Relaxed surfaces of LaNb3O9 (Pna21)

Miller indices refer to the conventional cell with roughly a = 16.6 Å, b = 5.6 Å, c = 7.8 Å. A slab's termination, or an adsorbate's site, needn't be the most stable one. Unless it was free, the lattice is the bulk crystal's, which may come from another functional.

A (101) slab (8 La, 24 Nb and 72 O atoms), relaxed in PBEsol with the first 42 atoms held:
104
Lattice="5.577 0 0 0 18.347 0 0 0 29.5759" pbc="T T F"
O 1.476 17.154 12.361
La 0.009 3.273 12.522
O 2.525 3.427 12.484
O 4.101 7.758 12.466
La 2.797 12.546 12.475
O 1.305 8.088 12.611
O 5.314 12.418 12.569
O 4.272 17.056 12.707
Nb 0.079 6.717 12.994
Nb 2.738 15.922 12.969
O 1.363 14.509 13.502
O 0.203 0.982 13.636
O 2.998 10.209 13.603
O 4.382 5.179 13.697
O 1.426 5.54 13.921
O 3.986 14.44 13.89
Nb 2.79 4.144 14.284
Nb 0.002 13.346 14.27
O 4.151 2.811 14.688
O 1.593 12.235 14.693
O 1.198 3.154 14.883
O 5.374 7.352 14.954
O 2.579 16.466 14.973
O 4.215 12.176 15.113
Nb 5.527 1.499 15.437
Nb 2.867 10.712 15.428
O 1.313 9.641 15.893
O 4.264 0.244 15.997
La 5.568 5.033 16.006
O 0.263 14.26 16.015
O 1.484 0.574 16.142
O 3.052 4.904 16.101
La 2.78 14.106 16.054
O 4.093 9.542 16.239
Nb 0.05 8.408 16.501
Nb 2.71 17.55 16.525
O 1.426 6.995 17.033
O 5.368 2.695 17.134
O 2.585 11.815 17.168
O 3.984 16.013 17.229
O 4.379 6.926 17.422
O 1.363 16.373 17.452
O 5.499 17.827 7.538
O 2.936 8.645 7.599
O 5.384 3.7 7.928
O 2.495 12.849 8.011
O 1.21 6.19 8.473
O 4.099 15.205 8.631
Nb 2.703 7.258 8.735
Nb 5.473 16.445 8.706
O 1.473 15.502 8.812
La 5.406 1.514 8.861
La 2.714 10.655 8.939
O 3.104 1.556 9.036
O 4.162 6.158 9.007
O 0.357 10.91 8.965
Nb 0.025 4.839 9.298
Nb 2.674 14.022 9.351
O 1.537 3.766 9.974
O 2.429 8.381 10.184
O 3.93 12.64 10.175
O 5.307 17.595 10.165
O 4.445 3.541 10.372
O 1.275 13.119 10.436
Nb 2.763 2.427 10.638
Nb 0.016 11.594 10.639
O 1.121 1.396 11.069
O 4.188 10.225 11.085
O 1.63 10.67 11.327
O 0.19 5.684 11.444
O 2.989 14.914 11.421
O 4.132 1.288 11.591
Nb 2.862 9.057 12.03
Nb 5.491 18.265 12.032
Nb 2.789 5.794 17.783
Nb 5.557 14.958 17.787
O 1.235 4.671 18.182
O 4.222 13.65 18.225
O 1.546 13.97 18.351
O 0.283 8.937 18.491
O 3.117 18.144 18.475
O 4.133 4.685 18.581
Nb 5.569 3.175 19.083
Nb 2.803 12.324 19.085
La 2.794 15.627 19.505
La 5.553 6.404 19.552
O 1.126 11.473 19.556
O 1.241 1.796 19.678
O 4.007 2.228 19.688
O 2.452 6.806 19.656
O 5.265 15.839 19.72
O 3.97 10.936 19.774
Nb 0.058 10.003 19.944
Nb 2.844 0.806 19.95
O 2.902 13.547 20.448
O 0.225 4.341 20.479
O 4.612 8.393 20.831
O 1.788 17.563 20.78
Nb 2.77 8.017 21.119
O 4.185 0.027 21.173
O 1.431 9.365 21.161
Nb 5.564 17.088 21.166
O 2.611 7.062 22.531
O 5.509 16.188 22.621

A (110) slab (8 La, 24 Nb and 72 O atoms), relaxed in PBEsol with the first 40 atoms held:
104
Lattice="7.8042 0 0 0 17.5159 0 0 0 28.2559" pbc="T T F"
O 2.237 2.556 12.33
O 5.673 2.562 12.332
O 1.882 11.46 12.622
O 5.995 11.464 12.621
Nb 1.899 0.744 13.142
O 0.034 1.09 13.121
O 3.943 9.787 13.107
Nb 5.793 0.698 13.157
O 1.771 13.965 13.221
O 6.139 13.971 13.222
Nb 5.793 9.424 13.252
Nb 1.899 9.451 13.292
O 2.093 4.918 13.364
O 5.784 4.921 13.368
O 3.943 0.899 13.492
O 0.034 9.714 13.518
O 2.136 7.731 14.007
O 5.766 7.719 14.012
La 3.909 3.375 14.118
La 0.007 3.486 14.137
La 3.909 12.139 14.102
La 0.007 12.239 14.154
O 6.038 16.647 14.249
O 1.864 16.659 14.244
O 3.936 14.663 14.738
O 0.041 5.962 14.764
O 1.882 1.941 14.888
O 5.995 1.943 14.892
O 2.237 10.406 15.034
O 5.673 10.412 15.035
Nb 5.801 14.926 14.964
Nb 1.89 14.954 15.004
O 3.936 5.772 15.135
Nb 5.801 6.118 15.114
Nb 1.89 6.164 15.099
O 0.041 14.591 15.149
O 2.093 12.914 15.635
O 5.784 12.918 15.634
O 1.771 4.299 15.924
O 6.139 4.305 15.926
O 0.072 11.431 7.641
O 3.994 11.41 7.581
Nb 2.041 11.143 8.15
Nb 5.926 11.127 8.152
O 5.95 9.33 8.368
O 2.031 9.362 8.381
La 0.053 5.032 9.182
O 0.09 7.601 9.19
O 3.932 7.887 9.618
O 1.721 3.662 9.696
O 6.173 3.662 9.683
O 2.093 11.816 9.763
O 5.849 11.799 9.766
Nb 1.902 7.905 9.879
Nb 5.805 7.914 9.861
O 5.511 14.545 10.328
O 2.352 14.55 10.329
O 1.913 6.154 10.428
O 6.02 6.163 10.361
La 3.921 16.202 10.53
O 0.038 13.057 11.293
Nb 2.074 4.223 11.447
Nb 5.827 4.202 11.437
O 3.951 4.531 11.387
O 1.724 8.867 11.385
O 6.088 8.855 11.371
Nb 1.958 13.17 11.479
Nb 5.901 13.159 11.471
O 0.04 4.474 11.606
O 5.596 17.344 11.558
O 2.27 17.357 11.587
O 3.943 12.959 11.832
O 0.041 11.419 16.424
O 3.942 2.387 16.65
O 1.694 7.034 16.698
O 6.172 7.02 16.669
Nb 5.976 2.639 16.809
Nb 1.925 2.659 16.819
Nb 1.999 11.219 16.785
Nb 5.86 11.208 16.777
O 0.048 2.33 16.869
O 2.186 15.522 16.885
O 5.626 15.51 16.871
O 3.94 11.32 16.963
La 0.019 8.176 17.726
O 5.815 0.708 17.828
O 2.118 0.699 17.895
O 1.609 9.833 17.928
O 6.254 9.827 17.927
Nb 1.903 16.463 18.395
Nb 5.804 16.473 18.377
O 1.947 12.579 18.49
O 5.995 12.562 18.493
O 2.27 3.2 18.573
O 5.623 3.2 18.56
O 0.03 16.491 18.638
La 3.955 1.83 19.073
O 3.992 16.776 19.066
O 2.048 15.047 19.888
O 5.933 15.016 19.875
Nb 5.943 13.234 20.105
Nb 2.023 13.25 20.104
O 3.974 12.946 20.615
O 0.092 12.967 20.675

A (100) slab (8 La, 24 Nb and 72 O atoms), relaxed in PBEsol with the first 52 atoms held:
104
Lattice="9.5922 0 0 3.107 9.075 0 0 0 32.2508" pbc="T T F"
Nb 6.387 1.04 12.083
Nb 9.538 3.327 12.122
Nb 3.145 5.578 12.083
Nb 6.296 7.865 12.122
O 5.455 2.285 13.249
O 11.805 6.822 13.249
O 2.496 0.18 13.259
O 8.846 4.718 13.259
O 7.292 0.18 13.486
O 10.251 2.285 13.496
O 4.05 4.718 13.486
O 7.008 6.822 13.496
Nb 4.742 3.327 14.623
Nb 11.092 7.865 14.623
Nb 1.591 1.04 14.662
Nb 7.941 5.578 14.662
O 3.09 2.458 14.921
O 9.44 6.995 14.921
O 6.499 4.387 14.983
O 3.256 8.924 14.983
O 2.649 0.14 16.122
O 5.445 2.139 16.129
O 8.999 4.678 16.122
O 11.794 6.676 16.129
O 0.836 2.067 16.353
O 4.182 4.46 16.357
O 7.186 6.604 16.353
O 10.531 8.998 16.357
O 7.849 2.505 17.423
O 4.606 7.043 17.423
Nb 6.4 1.148 17.508
La 3.176 2.28 17.468
Nb 9.576 3.414 17.539
Nb 3.157 5.686 17.508
La 9.525 6.818 17.468
Nb 6.334 7.951 17.539
O 1.737 4.345 17.624
La 6.36 4.535 17.579
O 8.087 8.883 17.624
La 3.118 9.072 17.579
O 2.399 0.243 18.691
O 5.401 2.391 18.694
O 8.749 4.78 18.691
O 11.75 6.928 18.694
O 7.408 0.192 18.925
O 10.204 2.19 18.919
O 4.166 4.73 18.925
O 6.962 6.727 18.919
O 3.08 2.459 20.064
O 6.501 4.396 20.126
O 9.43 6.996 20.064
O 3.258 8.934 20.126
O 2.655 0.118 7.714
O 5.405 2.094 7.675
O 10.316 2.264 8.147
O 3.992 4.633 8.159
O 7.334 0.007 8.259
O 7.115 6.734 8.254
La 7.942 9.063 8.724
Nb 1.717 0.927 9.025
Nb 4.963 3.243 8.987
O 6.691 4.197 9.099
O 3.378 8.651 9.139
La 8.157 2.188 9.322
La 4.798 6.629 9.334
O 3.26 2.201 9.379
La 1.874 4.108 9.39
Nb 7.919 5.738 9.595
O 9.371 7.08 9.647
Nb 11.111 8.017 9.615
O 9.165 4.318 9.957
O 2.442 6.366 10.012
O 5.841 1.771 10.251
O 5.97 8.687 10.285
O 10.315 2.155 10.71
O 4.131 4.58 10.721
O 7.863 0.125 10.976
O 6.881 6.234 10.979
O 7.842 2.592 11.764
O 1.582 4.523 11.782
O 4.553 7.042 11.795
O 8.128 8.842 11.86
Nb 4.666 3.449 20.344
Nb 11.114 7.888 20.344
Nb 7.871 5.691 20.412
Nb 1.446 1.226 20.533
O 5.675 2.186 21.493
O 8.928 4.572 21.524
O 11.748 6.634 21.616
O 2.677 0.25 21.698
O 10.181 2.127 21.792
O 7.226 6.744 21.839
O 10.577 9.065 21.801
O 4.145 4.412 21.875
Nb 6.579 1.248 22.757
Nb 2.773 5.316 22.871
Nb 6.814 8.311 22.884
Nb 9.219 3.727 23.18
O 1.496 4.084 23.519
O 5.226 0.268 23.615
O 7.876 2.278 23.587
O 8.536 4.915 24.21
O 3.463 6.095 24.216
O 5.808 7.884 24.182

A (001) slab (8 La, 24 Nb and 72 O atoms), relaxed in PBEsol with the first 42 atoms held:
104
Lattice="5.577 0 0 0 16.6044 0 0 0 29.5762" pbc="T T F"
O 1.426 1.395 13.486
O 1.363 9.697 13.486
Nb 0.05 2.9 13.605
O 1.313 4.274 13.579
Nb 2.867 5.441 13.614
O 1.593 7.132 13.597
Nb 2.738 11.202 13.605
O 1.476 12.576 13.579
Nb 5.498 13.743 13.614
O 1.195 15.434 13.597
Nb 2.787 0.016 13.687
Nb 0.002 8.318 13.687
O 4.379 1.167 13.808
O 3.986 9.469 13.808
O 4.093 4.038 13.851
O 4.272 12.34 13.851
O 4.215 6.901 13.952
O 4.151 15.203 13.952
La 2.78 8.247 15.624
La 0.009 16.549 15.624
O 2.525 0.101 15.655
O 0.209 2.54 15.651
O 2.585 5.7 15.658
O 0.263 8.403 15.655
O 2.579 10.842 15.651
O 0.203 14.002 15.658
O 4.214 6.907 17.388
O 4.151 15.209 17.388
O 4.382 1.17 17.499
Nb 0.079 2.861 17.516
O 4.101 4.028 17.481
Nb 2.839 5.402 17.507
O 3.984 9.472 17.499
Nb 2.71 11.163 17.516
O 4.264 12.33 17.481
Nb 5.527 13.704 17.507
Nb 5.575 8.286 17.589
Nb 2.79 16.589 17.589
O 1.591 7.135 17.71
O 1.198 15.437 17.71
O 1.305 4.265 17.753
O 1.484 12.567 17.753
O 2.642 5.928 7.847
O 0.146 14.231 7.847
O 2.467 0.047 7.875
O 0.19 2.367 7.886
O 0.321 8.349 7.875
O 2.599 10.669 7.886
La 2.694 8.301 7.956
La 0.095 16.603 7.956
Nb 0.038 2.883 9.61
O 4.171 4.131 9.582
Nb 2.802 5.447 9.579
Nb 2.75 11.185 9.61
O 4.194 12.433 9.582
Nb 5.563 13.749 9.579
Nb 2.778 0.02 9.691
O 4.124 7.022 9.707
Nb 0.01 8.322 9.691
O 4.241 15.324 9.707
O 4.319 1.244 9.753
O 1.378 4.206 9.847
O 4.047 9.546 9.753
O 1.41 12.508 9.847
O 1.549 7.09 9.976
O 1.24 15.392 9.976
O 1.341 1.324 10.074
O 1.447 9.626 10.074
La 5.54 0.038 11.693
La 2.826 8.34 11.693
O 5.389 2.639 11.8
O 2.998 5.727 11.805
O 5.335 8.221 11.824
O 2.977 10.941 11.8
O 5.367 14.029 11.805
O 3.031 16.523 11.824
O 1.421 1.393 18.034
O 1.368 9.696 18.034
La 0.071 0.053 19.575
O 5.326 2.664 19.64
O 2.946 5.741 19.626
La 2.717 8.355 19.575
O 3.039 10.966 19.64
O 5.42 14.043 19.626
O 5.29 8.206 19.678
O 3.076 16.509 19.678
Nb 5.533 2.852 21.415
Nb 2.798 5.485 21.417
Nb 2.832 11.154 21.415
Nb 5.568 13.787 21.417
O 1.341 1.317 21.461
Nb 5.51 8.284 21.505
O 1.447 9.619 21.461
Nb 2.856 16.587 21.505
O 1.42 6.958 21.602
O 1.369 15.26 21.602
O 1.383 4.15 21.708
O 1.405 12.452 21.708
O 4.208 1.356 21.826
O 4.162 4.161 21.847
O 4.157 9.658 21.826
O 4.203 12.463 21.847
O 4.132 6.934 21.857
O 4.234 15.237 21.857

A (001) slab (8 La, 24 Nb and 72 O atoms), relaxed in PBEsol with the first 42 atoms held:
104
Lattice="5.577 0 0 0 16.6044 0 0 0 29.5762" pbc="T T F"
O 1.426 1.395 13.486
O 1.363 9.697 13.486
Nb 0.05 2.9 13.605
O 1.313 4.274 13.579
Nb 2.867 5.441 13.614
O 1.593 7.132 13.597
Nb 2.738 11.202 13.605
O 1.476 12.576 13.579
Nb 5.498 13.743 13.614
O 1.195 15.434 13.597
Nb 2.787 0.016 13.687
Nb 0.002 8.318 13.687
O 4.379 1.167 13.808
O 3.986 9.469 13.808
O 4.093 4.038 13.851
O 4.272 12.34 13.851
O 4.215 6.901 13.952
O 4.151 15.203 13.952
La 2.78 8.247 15.624
La 0.009 16.549 15.624
O 2.525 0.101 15.655
O 0.209 2.54 15.651
O 2.585 5.7 15.658
O 0.263 8.403 15.655
O 2.579 10.842 15.651
O 0.203 14.002 15.658
O 4.214 6.907 17.388
O 4.151 15.209 17.388
O 4.382 1.17 17.499
Nb 0.079 2.861 17.516
O 4.101 4.028 17.481
Nb 2.839 5.402 17.507
O 3.984 9.472 17.499
Nb 2.71 11.163 17.516
O 4.264 12.33 17.481
Nb 5.527 13.704 17.507
Nb 5.575 8.286 17.589
Nb 2.79 16.589 17.589
O 1.591 7.135 17.71
O 1.198 15.437 17.71
O 1.305 4.265 17.753
O 1.484 12.567 17.753
O 2.683 5.91 7.839
O 0.106 14.212 7.839
O 2.461 0.083 7.875
O 0.234 2.352 7.895
La 2.712 8.276 7.943
O 0.327 8.385 7.875
O 2.554 10.655 7.895
La 0.076 16.578 7.943
Nb 0.084 2.878 9.615
O 4.143 4.058 9.58
Nb 2.848 5.429 9.574
Nb 2.704 11.18 9.615
O 4.222 12.36 9.58
Nb 5.517 13.731 9.574
Nb 2.774 0.027 9.688
O 4.389 1.178 9.742
O 4.206 6.956 9.703
Nb 0.015 8.329 9.688
O 3.977 9.48 9.742
O 4.16 15.259 9.703
O 1.348 4.269 9.838
O 1.441 12.571 9.838
O 1.621 7.154 9.932
O 1.168 15.457 9.932
O 1.416 1.39 10.132
O 1.372 9.692 10.132
La 5.546 0.045 11.683
La 2.82 8.347 11.683
O 5.379 2.642 11.804
O 2.994 5.725 11.804
O 5.337 8.212 11.826
O 2.986 10.944 11.804
O 5.372 14.027 11.804
O 3.028 16.515 11.826
O 1.421 1.394 18.041
O 1.367 9.696 18.041
La 0.069 0.051 19.563
O 5.317 2.661 19.646
O 2.946 5.739 19.632
La 2.719 8.353 19.563
O 3.049 10.963 19.646
O 5.419 14.041 19.632
O 5.295 8.203 19.684
O 3.071 16.505 19.684
Nb 5.53 2.848 21.418
Nb 2.796 5.483 21.421
Nb 2.836 11.15 21.418
Nb 5.57 13.785 21.421
O 1.323 1.304 21.466
Nb 5.511 8.28 21.511
O 1.466 9.606 21.466
Nb 2.855 16.582 21.511
O 1.428 6.949 21.62
O 1.361 15.251 21.62
O 1.383 4.139 21.703
O 1.406 12.441 21.703
O 4.191 1.352 21.837
O 4.174 9.654 21.837
O 4.161 4.156 21.858
O 4.14 6.929 21.861
O 4.204 12.458 21.858
O 4.226 15.231 21.861
